Relaxed crystal structures

HfTi4Te10 (P-3m1), relaxed in r2SCAN+D4:
{"group": "P-3m1", "cell": {"a": 3.833, "c": 33.466}, "sites": [["Hf", "1a", 0, 0, 0], ["Ti", "2c", 0, 0, 0.2033], ["Ti", "2c", 0, 0, 0.4012], ["Te", "2d", "1/3", "2/3", 0.0541], ["Te", "2d", "1/3", "2/3", 0.2533], ["Te", "2d", "1/3", "2/3", 0.4513], ["Te", "2d", "1/3", "2/3", 0.6488], ["Te", "2d", "1/3", "2/3", 0.8468]]}

Ti2OTe2 (I4/mmm), relaxed in r2SCAN+D4:
{"group": "I4/mmm", "cell": {"a": 4.053, "c": 13.81}, "sites": [["O", "2a", 0, 0, 0], ["Ti", "4c", 0, 0.5, 0], ["Te", "4e", 0, 0, 0.356]]}

Ti2OTe2 (I4/mmm), relaxed in LDA:
{"group": "I4/mmm", "cell": {"a": 3.955, "c": 13.146}, "sites": [["O", "2a", 0, 0, 0], ["Ti", "4c", 0, 0.5, 0], ["Te", "4e", 0, 0, 0.3487]]}

Ti2MoTe2 (I4/mmm), relaxed in r2SCAN+rVV10:
{"group": "I4/mmm", "cell": {"a": 3.447, "c": 17.838}, "sites": [["Mo", "2a", 0, 0, 0], ["Ti", "4e", 0, 0, 0.4192], ["Te", "4e", 0, 0, 0.1601]]}

HfNbTe (P4/nmm), relaxed in r2SCAN+D4:
{"group": "P4/nmm", "origin": 2, "cell": {"a": 3.609, "c": 10.783}, "sites": [["Nb", "2c", 0.25, 0.25, 0.0677], ["Hf", "2c", 0.25, 0.25, 0.7804], ["Te", "2c", 0.25, 0.25, 0.3501]]}

HfTiTe (P4/nmm), relaxed in r2SCAN+rVV10:
{"group": "P4/nmm", "origin": 2, "cell": {"a": 3.672, "c": 10.192}, "sites": [["Ti", "2c", 0.25, 0.25, 0.0566], ["Hf", "2c", 0.25, 0.25, 0.7766], ["Te", "2c", 0.25, 0.25, 0.3522]]}

Hf3NbTe2 (P4mm), relaxed in r2SCAN+D4:
{"group": "P4mm", "cell": {"a": 3.67, "c": 10.733}, "sites": [["Te", "1a", 0, 0, 0.1489], ["Hf", "1b", 0.5, 0.5, 0.2787], ["Nb", "1a", 0, 0, 0.4306], ["Hf", "1b", 0.5, 0.5, 0.5676], ["Hf", "1a", 0, 0, 0.7305], ["Te", "1b", 0.5, 0.5, 0.8541]]}

Hf5Nb3Te4 (P4mm), relaxed in r2SCAN+D4:
{"group": "P4mm", "cell": {"a": 5.154, "c": 10.744}, "sites": [["Te", "2c", 0.5, 0, 0.1487], ["Hf", "1a", 0, 0, 0.2771], ["Hf", "1b", 0.5, 0.5, 0.2793], ["Nb", "2c", 0.5, 0, 0.4314], ["Hf", "1a", 0, 0, 0.5604], ["Nb", "1b", 0.5, 0.5, 0.5708], ["Hf", "2c", 0.5, 0, 0.7227], ["Te", "1a", 0, 0, 0.8489], ["Te", "1b", 0.5, 0.5, 0.8514]]}
